Relaxed point defects in GeI2Bi2 (R-3m)

Each is one defect in a periodic cell, named by the atoms that it adds and removes. Nearby atoms may have rearranged, and its site needn't be the most stable one. Unless it was free, the lattice is the bulk crystal's, which may come from another functional.

One Bi vacancy (Bi19Ge10I20, charge +1), loosely relaxed in r2SCAN+rVV10:
49
Lattice="-10.7232 3.7146 0 -2.1446 6.191 -11.5869 -2.1446 -8.6675 -11.5869" pbc="T T T"
I -12.841 0.012 -21.472
I -8.555 -0.024 -21.449
Bi -8.678 2.44 -18.285
Bi -4.219 -4.712 -18.227
Bi -10.576 -1.193 -18.234
Bi -5.973 -1.472 -18.119
Bi -13.391 2.188 -18.143
Bi -6.45 1.169 -16.581
Bi -8.408 -2.481 -16.481
Bi -12.823 -2.355 -16.544
Bi -10.894 1.28 -16.509
Bi -13.021 4.833 -16.544
I -10.704 -3.705 -13.337
I -6.411 -3.681 -13.307
I -12.891 0.029 -13.328
I -8.581 0.005 -13.317
I -4.317 -0.032 -13.295
I -10.725 3.718 -13.314
I -6.434 3.694 -13.316
I -12.873 7.412 -13.323
Ge -8.572 -4.94 -11.583
Ge -4.284 -4.938 -11.608
Ge -10.718 -1.236 -11.621
Ge -6.43 -1.24 -11.58
Ge -12.861 2.482 -11.59
Ge -8.572 2.476 -11.589
Ge -4.295 2.476 -11.592
Ge -10.713 6.191 -11.605
Ge -6.443 6.199 -11.603
I -2.146 -6.18 -9.912
I -4.293 -2.469 -9.86
I -10.724 1.248 -9.876
I -6.441 1.249 -9.853
I -2.118 1.281 -9.864
I -8.573 4.968 -9.877
I -4.282 4.953 -9.886
I -8.632 -2.502 -9.848
Bi -2.19 -3.721 -6.718
Bi -4.226 0.076 -6.701
Bi -10.734 3.741 -6.664
Bi -8.669 -0.093 -6.65
Bi -6.423 3.696 -6.619
Bi -6.386 -1.215 -4.987
Bi -2.152 -1.214 -4.939
Bi -8.622 2.45 -4.916
Bi -4.167 2.599 -4.918
I -6.409 1.246 -1.742
I -2.13 1.236 -1.732
Ge -0.005 0.001 -0.022

One Bi vacancy (Bi19Ge10I20, charge -1), relaxed in r2SCAN+rVV10:
49
Lattice="-10.7232 3.7146 0 -2.1446 6.191 -11.5869 -2.1446 -8.6675 -11.5869" pbc="T T T"
I -12.818 -0.039 -21.504
I -8.566 -0.037 -21.494
Bi -10.697 -1.231 -18.318
Bi -13.019 2.238 -18.275
Bi -8.356 2.392 -18.257
Bi -4.315 -4.154 -18.164
Bi -6.321 -1.513 -18.127
Bi -10.681 1.277 -16.668
Bi -12.977 -2.192 -16.604
Bi -8.651 -2.522 -16.528
Bi -12.993 4.666 -16.451
Bi -6.344 1.022 -16.446
I -10.747 -3.704 -13.302
I -6.421 -3.65 -13.335
I -4.302 -0.064 -13.269
I -12.86 0.024 -13.304
I -8.585 -0.018 -13.302
I -10.71 3.671 -13.329
I -6.44 3.66 -13.327
I -12.891 7.415 -13.332
Ge -8.554 -4.961 -11.61
Ge -4.276 -4.946 -11.592
Ge -10.713 -1.263 -11.55
Ge -6.448 -1.278 -11.572
Ge -12.854 2.467 -11.579
Ge -8.579 2.457 -11.586
Ge -4.305 2.477 -11.575
Ge -10.706 6.2 -11.644
Ge -6.452 6.19 -11.649
I -2.171 -6.195 -9.868
I -4.275 -2.474 -9.856
I -2.098 1.307 -9.876
I -4.317 4.941 -9.901
I -8.579 4.964 -9.908
I -8.611 -2.552 -9.814
I -10.713 1.243 -9.836
I -6.442 1.245 -9.842
Bi -4.193 0.173 -6.697
Bi -2.14 -3.794 -6.583
Bi -8.721 -0.168 -6.57
Bi -6.498 3.647 -6.615
Bi -10.773 3.83 -6.602
Bi -6.32 -1.209 -5.028
Bi -4.156 2.705 -4.975
Bi -2.181 -1.222 -4.936
Bi -8.671 2.421 -4.915
I -6.409 1.258 -1.805
I -2.124 1.239 -1.738
Ge -0.006 0 -0.025

One Ge vacancy (Bi20Ge9I20, charge -2), relaxed in r2SCAN+rVV10:
49
Lattice="-10.7232 3.7146 0 -2.1446 6.191 -11.5869 -2.1446 -8.6675 -11.5869" pbc="T T T"
I -12.862 -0.014 -21.504
I -8.523 -0.028 -21.45
Bi -6.399 -1.253 -18.376
Bi -12.864 2.482 -18.364
Bi -10.716 -1.268 -18.328
Bi -8.557 2.516 -18.305
Bi -4.27 -2.46 -16.604
Bi -8.538 -2.437 -16.584
Bi -10.722 1.225 -16.631
Bi -6.427 1.197 -16.608
Bi -12.84 -2.445 -16.517
Bi -12.89 4.883 -16.534
I -10.706 -3.706 -13.276
I -6.43 -3.689 -13.297
I -12.859 -0.012 -13.314
I -8.549 0.001 -13.317
I -4.305 -0.049 -13.308
I -10.733 3.672 -13.32
I -6.41 3.712 -13.325
I -12.89 7.37 -13.286
Ge -4.249 -5.064 -11.585
Ge -8.714 -4.946 -11.619
Ge -10.782 -1.344 -11.582
Ge -6.427 -1.235 -11.611
Ge -2.147 -1.238 -11.587
Ge -8.585 2.476 -11.563
Ge -4.231 2.586 -11.594
Ge -6.306 6.184 -11.56
Ge -10.766 6.302 -11.593
I -2.126 -6.125 -9.888
I -8.605 -2.475 -9.853
I -4.281 -2.433 -9.854
I -6.464 1.236 -9.859
I -2.155 1.25 -9.862
I -10.708 1.286 -9.867
I -8.585 4.925 -9.879
I -4.312 4.945 -9.903
Bi -2.165 3.681 -6.656
Bi -2.115 -3.646 -6.642
Bi -8.578 0.036 -6.572
Bi -10.736 3.695 -6.57
Bi -6.469 3.674 -6.593
Bi -4.283 0.013 -6.546
Bi -6.447 -1.283 -4.876
Bi -2.145 -1.246 -4.811
Bi -8.606 2.485 -4.802
Bi -4.292 2.504 -4.847
I -6.493 1.264 -1.73
I -2.157 1.254 -1.671

One I vacancy (Bi20Ge10I19, charge +1), relaxed in r2SCAN+rVV10:
49
Lattice="-10.7232 3.7146 0 -2.1446 6.191 -11.5869 -2.1446 -8.6675 -11.5869" pbc="T T T"
Ge -14.962 1.208 -23.14
I -12.887 -0.015 -21.462
I -8.572 -0.008 -21.462
Bi -10.718 -1.232 -18.259
Bi -6.411 -1.216 -18.235
Bi -12.848 2.452 -18.186
Bi -8.558 2.48 -18.218
Bi -12.862 -2.485 -16.543
Bi -8.572 -2.495 -16.55
Bi -4.302 -2.496 -16.49
Bi -10.686 1.196 -16.487
Bi -6.428 1.235 -16.482
Bi -12.879 4.967 -16.532
I -10.724 -3.727 -13.306
I -6.452 -3.731 -13.32
I -8.451 -0.077 -13.283
I -12.83 -0.005 -13.323
I -4.279 0.017 -13.297
I -10.842 3.642 -13.31
I -6.434 3.725 -13.312
I -12.874 7.455 -13.311
Ge -4.297 -5.064 -11.631
Ge -8.564 -4.939 -11.625
Ge -10.778 -1.268 -11.556
Ge -6.551 -1.191 -11.624
Ge -12.759 2.531 -11.642
Ge -4.279 2.498 -11.594
Ge -6.478 6.177 -11.566
Ge -10.757 6.258 -11.592
Ge -8.518 2.496 -11.524
I -8.592 -2.48 -9.869
I -10.682 1.242 -9.874
I -6.458 1.284 -9.865
I -2.126 1.276 -9.874
I -8.577 4.958 -9.88
I -4.292 4.977 -9.871
I -2.115 -6.183 -9.848
Bi -4.306 -0.08 -6.658
Bi -8.578 -0.004 -6.668
Bi -10.734 3.71 -6.664
Bi -6.442 3.717 -6.7
Bi -2.137 3.731 -6.673
Bi -2.182 -3.67 -6.633
Bi -4.298 2.444 -5.002
Bi -8.572 2.474 -4.952
Bi -6.469 -1.252 -4.903
Bi -2.141 -1.214 -4.893
I -6.439 1.236 -1.731
I -2.145 1.376 -1.693

One I vacancy (Bi20Ge10I19, charge -1), relaxed in r2SCAN+rVV10:
49
Lattice="-10.7232 3.7146 0 -2.1446 6.191 -11.5869 -2.1446 -8.6675 -11.5869" pbc="T T T"
I -12.825 0.026 -21.438
I -8.665 0.04 -21.416
Bi -6.476 -1.214 -18.303
Bi -12.831 2.488 -18.329
Bi -10.727 -1.247 -18.162
Bi -8.551 2.494 -18.206
Bi -4.289 -2.462 -16.651
Bi -12.91 4.987 -16.655
Bi -12.903 -2.487 -16.472
Bi -8.535 -2.492 -16.495
Bi -6.401 1.222 -16.531
Bi -10.752 1.274 -16.504
I -10.739 -3.719 -13.346
I -6.317 -3.681 -13.335
I -4.264 -0.069 -13.348
I -12.96 0.03 -13.323
I -8.617 0.025 -13.305
I -10.685 3.733 -13.285
I -6.459 3.718 -13.278
I -12.848 7.414 -13.317
Ge -2.192 -8.546 -11.657
Ge -8.633 2.409 -11.636
Ge -10.766 6.067 -11.59
Ge -6.458 6.258 -11.603
Ge -8.651 -5.032 -11.454
Ge -4.287 -4.209 -11.461
Ge -2.676 -1.551 -11.538
Ge -5.823 -1.528 -11.545
Ge -10.57 -1.27 -11.486
Ge -4.296 2.557 -11.445
I -2.124 -6.194 -9.863
I -8.58 -2.529 -9.86
I -10.704 1.149 -9.856
I -2.17 1.259 -9.85
I -6.345 1.255 -9.849
I -8.627 4.969 -9.842
I -4.272 4.963 -9.842
Bi -2.234 -3.664 -6.753
Bi -4.27 -0.09 -6.707
Bi -8.539 0.014 -6.706
Bi -6.453 3.735 -6.682
Bi -2.093 3.691 -6.721
Bi -10.724 3.711 -6.619
Bi -4.275 2.441 -5.049
Bi -2.155 -1.278 -4.924
Bi -6.43 -1.214 -4.923
Bi -8.555 2.454 -4.936
I -6.415 1.23 -1.715
I -2.175 1.171 -1.715

One I vacancy (Bi20Ge10I19, charge -3), relaxed in r2SCAN+rVV10:
49
Lattice="-10.7232 3.7146 0 -2.1446 6.191 -11.5869 -2.1446 -8.6675 -11.5869" pbc="T T T"
I -12.894 0.014 -21.493
I -8.692 -0.113 -21.369
Bi -8.649 2.349 -18.368
Bi -12.936 2.311 -18.178
Bi -6.443 -1.339 -18.138
Bi -10.712 -1.282 -17.901
Bi -12.967 5.071 -16.927
Bi -6.375 1.297 -16.67
Bi -10.714 1.323 -16.362
Bi -12.942 -2.589 -16.324
Bi -8.486 -2.578 -16.292
Bi -4.343 -2.527 -16.319
I -10.655 3.872 -13.471
I -12.853 7.486 -13.462
I -4.279 0.088 -13.381
I -6.514 3.699 -13.422
I -10.662 -3.656 -13.272
I -12.872 -0.076 -13.319
I -8.668 0.056 -13.244
I -6.263 -3.143 -12.563
Ge -10.748 6.205 -11.759
Ge -4.379 2.375 -11.68
Ge -8.679 2.525 -11.714
Ge -6.47 6.265 -11.705
Ge -10.743 -1.112 -11.576
Ge -8.555 -4.732 -11.361
Ge -2.746 -1.457 -11.439
Ge -4.271 -4.654 -11.168
Ge -4.719 -2.42 -10.05
I -6.448 1.345 -10.007
I -2.153 1.372 -9.965
I -10.776 1.322 -9.882
I -8.659 5.043 -9.945
I -4.294 5.008 -9.922
I -2.135 -6.316 -9.782
I -8.783 -2.487 -9.657
Bi -2.315 -3.677 -7.1
Bi -4.308 -0.064 -7.13
Bi -8.561 0.058 -6.997
Bi -10.697 3.814 -6.744
Bi -6.45 3.854 -6.734
Bi -2.05 3.751 -6.579
Bi -2.242 -1.279 -5.269
Bi -6.409 -1.225 -5.282
Bi -4.334 2.311 -5.222
Bi -8.563 2.417 -5.107
I -2.214 1.099 -1.826
I -6.369 1.352 -1.792
Ge -0.109 0.02 -0.067

One interstitial Bi atom (Bi21Ge10I20, charge +1), relaxed in r2SCAN+rVV10:
51
Lattice="-10.7232 3.7146 0 -2.1446 6.191 -11.5869 -2.1446 -8.6675 -11.5869" pbc="T T T"
I -13.069 -0.076 -21.448
I -8.565 -0.027 -21.379
Bi -13.109 2.638 -18.807
Bi -10.798 -1.363 -18.642
Bi -6.22 -1.231 -18.162
Bi -8.029 2.823 -18.177
Bi -10.69 1.391 -17.432
Bi -12.84 5.16 -17.119
Bi -12.762 -2.478 -16.652
Bi -8.683 -2.302 -16.721
Bi -6.261 1.182 -16.335
Bi -4.91 -3.092 -16.162
Bi -13.072 2.352 -15.815
I -8.699 -0.033 -13.367
I -10.771 -3.802 -13.293
I -12.873 -0.154 -13.278
I -12.88 7.29 -13.313
I -6.743 -3.769 -13.194
I -4.409 -0.133 -13.231
I -6.47 3.643 -13.246
I -10.717 3.657 -13.231
Ge -2.253 6.107 -11.657
Ge -4.463 -5.015 -11.612
Ge -2.204 -1.369 -11.553
Ge -10.779 -1.31 -11.583
Ge -6.622 -1.278 -11.56
Ge -8.643 2.393 -11.568
Ge -8.728 -4.972 -11.466
Ge -4.366 2.38 -11.528
Ge -10.828 6.117 -11.539
Ge -6.518 6.147 -11.549
I -2.303 -6.195 -9.98
I -4.393 -2.528 -9.967
I -8.633 4.847 -9.874
I -4.337 4.887 -9.881
I -8.645 -2.496 -9.755
I -10.78 1.123 -9.827
I -2.229 1.102 -9.819
I -6.431 1.19 -9.827
Bi -2.014 3.74 -6.804
Bi -6.469 3.85 -6.801
Bi -2.495 -3.329 -6.67
Bi -8.105 0.052 -6.666
Bi -10.662 3.619 -6.641
Bi -4.204 -0.114 -6.348
Bi -4.287 2.701 -5.044
Bi -8.419 2.519 -4.942
Bi -1.95 -1.171 -4.663
Bi -6.368 -1.225 -4.553
I -2.282 1.199 -1.757
I -6.514 1.232 -1.612

One interstitial Bi atom (Bi21Ge10I20, charge +3), relaxed in r2SCAN+rVV10:
51
Lattice="-10.7232 3.7146 0 -2.1446 6.191 -11.5869 -2.1446 -8.6675 -11.5869" pbc="T T T"
I -12.852 0.019 -21.538
I -8.587 0.029 -21.544
Bi -6.492 -1.264 -18.477
Bi -12.915 2.585 -18.457
Bi -10.775 -1.264 -18.445
Bi -8.608 2.474 -18.345
Bi -4.312 -2.47 -16.756
Bi -10.842 1.219 -16.717
Bi -8.629 -2.349 -16.594
Bi -12.923 -2.193 -16.53
Bi -6.754 0.981 -16.499
Bi -12.689 4.772 -16.383
I -10.74 -3.656 -13.367
I -6.468 -3.654 -13.403
I -12.876 0.014 -13.394
I -8.629 0.023 -13.354
I -4.301 -0.003 -13.414
I -10.689 3.697 -13.377
I -6.404 3.677 -13.364
I -12.857 7.421 -13.341
Ge -12.893 2.491 -11.771
Ge -8.542 -4.879 -11.659
Ge -4.281 -4.945 -11.691
Ge -10.746 -1.263 -11.656
Ge -6.491 -1.181 -11.689
Ge -4.304 2.468 -11.66
Ge -8.513 2.476 -11.629
Ge -10.624 6.207 -11.649
Ge -6.382 6.204 -11.592
I -4.342 -2.474 -10.004
I -10.644 1.273 -9.978
I -2.107 1.284 -10.011
I -2.187 -6.142 -9.937
I -8.568 -2.439 -9.935
I -6.407 1.24 -9.894
I -8.558 4.947 -9.908
I -4.295 4.929 -9.926
Bi -2.058 -1.28 -7.684
Bi -2.174 3.698 -6.871
Bi -8.457 -0.005 -6.465
Bi -6.493 3.677 -6.514
Bi -4.485 0.094 -6.3
Bi -2.187 -3.922 -6.221
Bi -10.502 3.725 -6.124
Bi -4.17 2.705 -4.826
Bi -6.484 -1.506 -4.705
Bi -2.222 -1.258 -4.53
Bi -8.372 2.326 -4.534
I -6.348 1.235 -1.785
I -2.123 1.249 -1.761
Ge -10.701 3.716 -0.041

One interstitial Bi atom (Bi21Ge10I20, charge -1), relaxed in r2SCAN+rVV10:
51
Lattice="-10.7232 3.7146 0 -2.1446 6.191 -11.5869 -2.1446 -8.6675 -11.5869" pbc="T T T"
I -8.579 0.013 -21.601
I -12.935 0.052 -21.605
Bi -10.833 -1.263 -18.508
Bi -6.506 -1.261 -18.341
Bi -13.013 2.492 -18.213
Bi -8.651 2.458 -18.238
Bi -8.732 -2.56 -16.771
Bi -12.928 -2.407 -16.664
Bi -10.83 1.095 -16.654
Bi -4.429 -2.629 -16.614
Bi -6.81 0.977 -16.339
Bi -12.944 4.625 -16.088
I -4.59 -0.033 -13.506
I -6.245 3.741 -13.502
I -12.653 7.369 -13.533
I -10.705 -3.663 -13.414
I -6.547 -3.63 -13.418
I -12.931 0.043 -13.348
I -8.739 0.061 -13.141
I -10.597 3.526 -13.092
Ge -4.401 -4.911 -11.778
Ge -4.096 2.412 -11.84
Ge -6.351 6.311 -11.802
Ge -8.704 -4.739 -11.662
Ge -6.548 -1.143 -11.719
Ge -8.2 2.556 -11.662
Ge -10.599 6.216 -11.729
Ge -2.18 -1.284 -11.422
Ge -11.143 -0.97 -11.208
I -4.24 4.926 -10.113
I -8.35 5.192 -10.052
I -2.354 -6.37 -9.99
I -5.915 1.232 -9.99
I -1.98 1.327 -9.961
I -4.521 -2.592 -9.9
I -8.701 -2.497 -9.826
Bi -12.006 0.916 -9.232
I -9.255 1.75 -9.17
Bi -6.559 3.571 -6.82
Bi -2.259 3.645 -6.841
Bi -4.4 -0.178 -6.485
Bi -10.885 3.62 -6.55
Bi -8.747 -0.228 -6.273
Bi -2.278 -3.918 -6.087
Bi -4.378 2.473 -5.038
Bi -8.619 2.472 -4.891
Bi -6.493 -1.444 -4.69
Bi -2.227 -1.232 -4.662
I -2.079 1.381 -1.966
I -6.362 1.288 -1.878
Ge -10.662 3.73 -0.263

One interstitial Bi atom (Bi21Ge10I20, charge -3), loosely relaxed in r2SCAN+rVV10:
51
Lattice="-10.7232 3.7146 0 -2.1446 6.191 -11.5869 -2.1446 -8.6675 -11.5869" pbc="T T T"
I -8.702 -0.056 -21.501
I -12.909 0.123 -21.509
Bi -10.753 -1.391 -18.522
Bi -6.312 -1.022 -18.545
Bi -12.778 2.644 -18.369
Bi -8.56 2.621 -18.299
Bi -4.054 -4.888 -18.2
Bi -8.409 -2.51 -16.969
Bi -10.693 1.098 -16.808
Bi -4.271 -2.265 -16.7
Bi -6.656 1.149 -16.492
Bi -12.409 4.799 -16.309
Bi -12.639 -1.981 -16.248
I -8.755 -0.027 -13.624
I -10.728 -3.86 -13.465
I -6.479 -3.744 -13.493
I -6.684 3.744 -13.455
I -4.355 0.041 -13.391
I -12.716 7.388 -13.384
I -13.008 0.093 -13.192
I -10.894 3.637 -13.011
Ge -6.511 -1.25 -11.855
Ge -10.752 -1.261 -11.831
Ge -4.398 2.463 -11.835
Ge -8.671 -5.004 -11.689
Ge -4.37 -4.889 -11.717
Ge -8.635 2.382 -11.712
Ge -10.788 6.119 -11.584
Ge -6.564 6.129 -11.594
Ge -2.164 -1.268 -10.654
I -8.633 -2.556 -10.06
I -2.161 -6.147 -10.002
I -4.716 -2.517 -9.957
I -6.353 1.19 -10.032
I -2.421 1.643 -9.951
I -4.289 5.04 -9.975
I -10.404 0.85 -9.932
I -8.612 4.718 -9.852
Bi -1.947 -1.142 -7.924
Bi -6.208 3.58 -6.973
Bi -8.512 0.136 -6.651
Bi -1.996 -3.748 -6.148
Bi -4.295 -0.181 -6.104
Bi -10.589 3.881 -5.928
Bi -4.174 2.667 -4.966
Bi -8.062 2.501 -4.853
Bi -6.848 -1.414 -4.667
Bi -2.065 -1.317 -4.328
I -2.248 1.275 -1.77
I -6.502 1.102 -1.726
Ge -0.045 0.036 -0.077

One interstitial Bi atom (Bi21Ge10I20, charge +2, atomic moments summing to 0.7 μB), loosely relaxed in r2SCAN+rVV10:
51
Lattice="-10.7232 3.7146 0 -2.1446 6.191 -11.5869 -2.1446 -8.6675 -11.5869" pbc="T T T"
I -8.624 -0.009 -21.557
I -12.842 0.026 -21.521
Bi -12.903 2.532 -18.579
Bi -10.78 -1.423 -18.366
Bi -6.486 -1.166 -18.408
Bi -8.584 2.456 -18.427
Bi -10.837 1.182 -16.833
Bi -4.273 -2.392 -16.743
Bi -8.552 -2.417 -16.574
Bi -12.438 4.72 -16.562
Bi -12.929 -2.259 -16.387
Bi -6.766 1.105 -16.441
Bi -9.056 4.597 -16.367
I -10.751 -3.676 -13.375
I -6.471 -3.668 -13.398
I -8.665 0.011 -13.377
I -4.245 0.013 -13.405
I -6.445 3.706 -13.424
I -12.883 0.089 -13.335
I -12.794 7.394 -13.313
I -10.759 3.663 -13.224
Ge -8.566 -4.937 -11.677
Ge -4.321 -4.945 -11.676
Ge -10.739 -1.225 -11.653
Ge -6.479 -1.211 -11.695
Ge -2.197 -1.201 -11.657
Ge -4.302 2.497 -11.673
Ge -12.858 -4.93 -11.621
Ge -8.528 2.437 -11.608
Ge -10.653 6.192 -11.598
Ge -6.436 6.155 -11.649
I -4.441 -2.511 -9.976
I -8.568 -2.444 -9.961
I -2.179 1.358 -9.953
I -2.212 -6.125 -9.939
I -10.619 1.235 -9.919
I -6.358 1.234 -9.909
I -8.517 4.905 -9.921
I -4.297 4.948 -9.929
Bi -2.208 -1.229 -7.611
Bi -8.441 0.114 -6.763
Bi -2.104 3.713 -6.778
Bi -6.41 3.713 -6.618
Bi -10.406 3.925 -6.446
Bi -2.131 -3.863 -6.101
Bi -4.424 -0.097 -5.865
Bi -8.424 2.385 -4.763
Bi -4.188 2.738 -4.827
Bi -1.934 -1.246 -4.482
I -6.409 1.199 -1.788
I -2.138 1.251 -1.752

One interstitial Ge atom (Bi20Ge11I20, charge +2), relaxed in r2SCAN+rVV10:
51
Lattice="-10.7232 3.7146 0 -2.1446 6.191 -11.5869 -2.1446 -8.6675 -11.5869" pbc="T T T"
I -12.862 0.003 -21.501
I -8.579 0.007 -21.511
Bi -10.765 -1.28 -18.269
Bi -6.445 -1.24 -18.299
Bi -8.625 2.427 -18.284
Bi -12.914 2.522 -18.293
Bi -4.31 -2.473 -16.559
Bi -10.81 1.211 -16.572
Bi -8.586 -2.429 -16.513
Bi -12.929 -2.346 -16.453
Bi -6.619 1.127 -16.452
Bi -12.727 4.894 -16.437
I -6.453 -3.724 -13.373
I -12.875 -0.015 -13.378
I -8.612 0.014 -13.385
I -4.301 0.029 -13.425
I -10.692 3.742 -13.401
I -6.412 3.728 -13.384
I -10.733 -3.699 -13.344
I -12.857 7.459 -13.341
Ge -4.29 -4.955 -11.655
Ge -6.47 -1.207 -11.694
Ge -12.892 2.512 -11.744
Ge -8.552 2.486 -11.673
Ge -4.299 2.49 -11.663
Ge -8.564 -4.932 -11.632
Ge -10.741 -1.248 -11.638
Ge -10.678 6.209 -11.65
Ge -6.416 6.2 -11.614
I -4.303 -2.443 -10.004
I -6.428 1.242 -9.951
I -10.705 1.314 -9.989
I -2.143 1.253 -9.992
I -2.145 -6.143 -9.914
I -8.562 -2.439 -9.935
I -8.579 4.946 -9.928
I -4.304 4.943 -9.916
Ge -2.076 -1.303 -7.66
Bi -2.132 3.745 -6.749
Bi -8.471 -0.004 -6.58
Bi -6.463 3.708 -6.577
Bi -4.38 0.024 -6.471
Bi -2.168 -3.859 -6.418
Bi -10.583 3.731 -6.377
Bi -4.216 2.59 -4.888
Bi -6.449 -1.415 -4.81
Bi -2.172 -1.265 -4.687
Bi -8.46 2.379 -4.721
I -6.407 1.246 -1.777
I -2.14 1.231 -1.749
Ge -10.706 3.716 -0.017

One interstitial Ge atom (Bi20Ge11I20, charge -2), loosely relaxed in r2SCAN+rVV10:
51
Lattice="-10.7232 3.7146 0 -2.1446 6.191 -11.5869 -2.1446 -8.6675 -11.5869" pbc="T T T"
I -13.168 -0.16 -21.442
I -8.513 -0.14 -21.239
Bi -11.038 -1.137 -18.601
Bi -6.386 -1.244 -18.392
Bi -12.777 2.588 -18.326
Bi -8.58 2.442 -18.173
Bi -8.848 -2.276 -16.891
Bi -4.206 -2.512 -16.682
Bi -12.914 -2.42 -16.597
Bi -10.787 1.099 -16.598
Bi -6.467 1.085 -16.484
Bi -12.951 4.813 -16.283
I -6.73 -3.52 -14.666
I -12.911 7.414 -13.375
I -10.696 3.583 -13.309
I -6.417 3.688 -13.296
I -10.522 -3.605 -13.165
I -4.301 -0.161 -13.186
I -12.841 -0.064 -13.197
I -8.406 -0.095 -13.087
Ge -6.281 -3.624 -12.179
Ge -12.771 -4.894 -11.563
Ge -4.312 2.456 -11.587
Ge -10.748 6.229 -11.626
Ge -6.399 6.323 -11.609
Ge -4.247 -4.915 -11.503
Ge -12.782 2.38 -11.501
Ge -8.478 2.464 -11.501
Ge -10.585 -1.327 -11.357
Ge -8.326 -4.791 -11.319
Ge -6.282 -1.291 -11.304
I -4.262 5.013 -9.951
I -2.115 1.198 -9.865
I -8.633 5.041 -9.915
I -1.873 -6.409 -9.701
I -10.617 1.294 -9.74
I -6.36 1.693 -9.669
I -4.014 -2.548 -9.608
I -8.545 -2.373 -9.494
Bi -4.444 -0.136 -6.779
Bi -2.266 3.621 -6.745
Bi -6.698 3.65 -6.611
Bi -2.125 -3.769 -6.489
Bi -10.731 3.629 -6.488
Bi -8.66 0.051 -6.291
Bi -4.431 2.336 -5.052
Bi -2.323 -1.212 -4.895
Bi -6.404 -1.314 -4.804
Bi -8.646 2.548 -4.581
I -2.237 1.384 -1.759
I -6.386 1.395 -1.627

One interstitial Ge atom (Bi20Ge11I20, charge +1, atomic moments summing to 0.6 μB), relaxed in r2SCAN+rVV10:
51
Lattice="-10.7232 3.7146 0 -2.1446 6.191 -11.5869 -2.1446 -8.6675 -11.5869" pbc="T T T"
I -12.858 0.026 -21.496
I -8.616 0.018 -21.524
Bi -12.89 2.516 -18.504
Bi -6.477 -1.158 -18.364
Bi -10.767 -1.391 -18.339
Bi -8.581 2.477 -18.342
Bi -10.82 1.178 -16.772
Bi -4.281 -2.424 -16.714
Bi -8.553 -2.433 -16.568
Bi -12.531 4.777 -16.555
Bi -6.626 1.174 -16.458
Bi -12.938 -2.314 -16.447
I -10.754 -3.672 -13.359
I -6.457 -3.704 -13.379
I -8.625 0.014 -13.392
I -4.259 0.02 -13.388
I -6.423 3.737 -13.403
I -12.887 0.044 -13.338
I -10.758 3.695 -13.259
I -12.816 7.423 -13.307
Ge -10.729 -1.204 -11.65
Ge -6.442 -1.215 -11.671
Ge -12.857 -4.921 -11.616
Ge -8.564 -4.934 -11.646
Ge -4.308 -4.918 -11.643
Ge -2.182 -1.204 -11.632
Ge -8.564 2.452 -11.635
Ge -4.286 2.503 -11.649
Ge -10.689 6.187 -11.571
Ge -6.436 6.18 -11.642
I -2.171 -6.131 -9.924
I -4.372 -2.476 -9.939
I -8.567 -2.439 -9.947
I -6.395 1.231 -9.927
I -10.669 1.284 -9.924
I -2.179 1.278 -9.917
I -8.555 4.914 -9.909
I -4.297 4.959 -9.914
Ge -2.137 -1.252 -7.581
Bi -2.14 3.704 -6.785
Bi -8.443 0.084 -6.714
Bi -6.433 3.697 -6.614
Bi -10.553 3.808 -6.463
Bi -2.105 -3.812 -6.33
Bi -4.377 -0.137 -6.163
Bi -4.215 2.609 -4.889
Bi -6.778 -1.496 -4.754
Bi -8.468 2.401 -4.78
Bi -2.012 -1.285 -4.596
I -6.434 1.212 -1.759
I -2.151 1.245 -1.743

One interstitial I atom (Bi20Ge10I21, charge +1), loosely relaxed in r2SCAN+rVV10:
51
Lattice="-10.7232 3.7146 0 -2.1446 6.191 -11.5869 -2.1446 -8.6675 -11.5869" pbc="T T T"
I -8.638 -0.173 -21.581
I -12.922 0.005 -21.509
Bi -6.418 -1.07 -18.335
Bi -10.626 -1.026 -18.307
Bi -12.704 2.456 -18.199
Bi -12.853 -2.478 -16.805
Bi -8.526 -2.482 -16.673
Bi -4.312 -2.544 -16.716
Bi -12.844 4.99 -16.555
Bi -8.551 2.538 -16.336
Bi -5.929 1.001 -16.218
Bi -11.14 0.948 -16.109
I -10.742 -3.759 -13.414
I -8.538 -0.04 -13.367
I -6.412 3.611 -13.367
I -10.699 3.698 -13.362
I -12.905 7.393 -13.362
I -6.471 -3.752 -13.346
I -4.211 -0.067 -13.262
I -13.068 -0.019 -13.346
Ge -10.782 -1.267 -11.677
Ge -6.441 6.195 -11.691
Ge -4.345 -5.003 -11.649
Ge -8.659 -4.95 -11.634
Ge -6.454 -1.271 -11.635
Ge -2.153 -1.311 -11.602
Ge -8.575 2.445 -11.626
Ge -4.283 2.447 -11.609
Ge -10.769 6.194 -11.614
I -4.211 -2.495 -9.981
I -8.723 -2.374 -10.02
I -8.583 4.961 -9.965
I -4.321 4.996 -9.969
I -2.111 -6.219 -9.935
I -10.689 1.148 -9.909
I -6.447 1.214 -9.915
I -2.17 1.189 -9.891
I -6.503 -3.719 -7.548
Bi -10.69 3.726 -6.952
Bi -2.112 3.741 -6.954
Bi -6.398 3.817 -6.959
Bi -4.322 -0.077 -6.828
Bi -2.182 -3.717 -6.702
Bi -8.49 -0.068 -6.713
Bi -4.28 2.519 -5.24
Bi -8.518 2.565 -5.205
Bi -2.069 -1.145 -5.105
Bi -6.345 -0.625 -4.687
I -2.158 1.241 -1.837
I -6.537 1.329 -1.702
Ge -0.023 0.002 -0.107
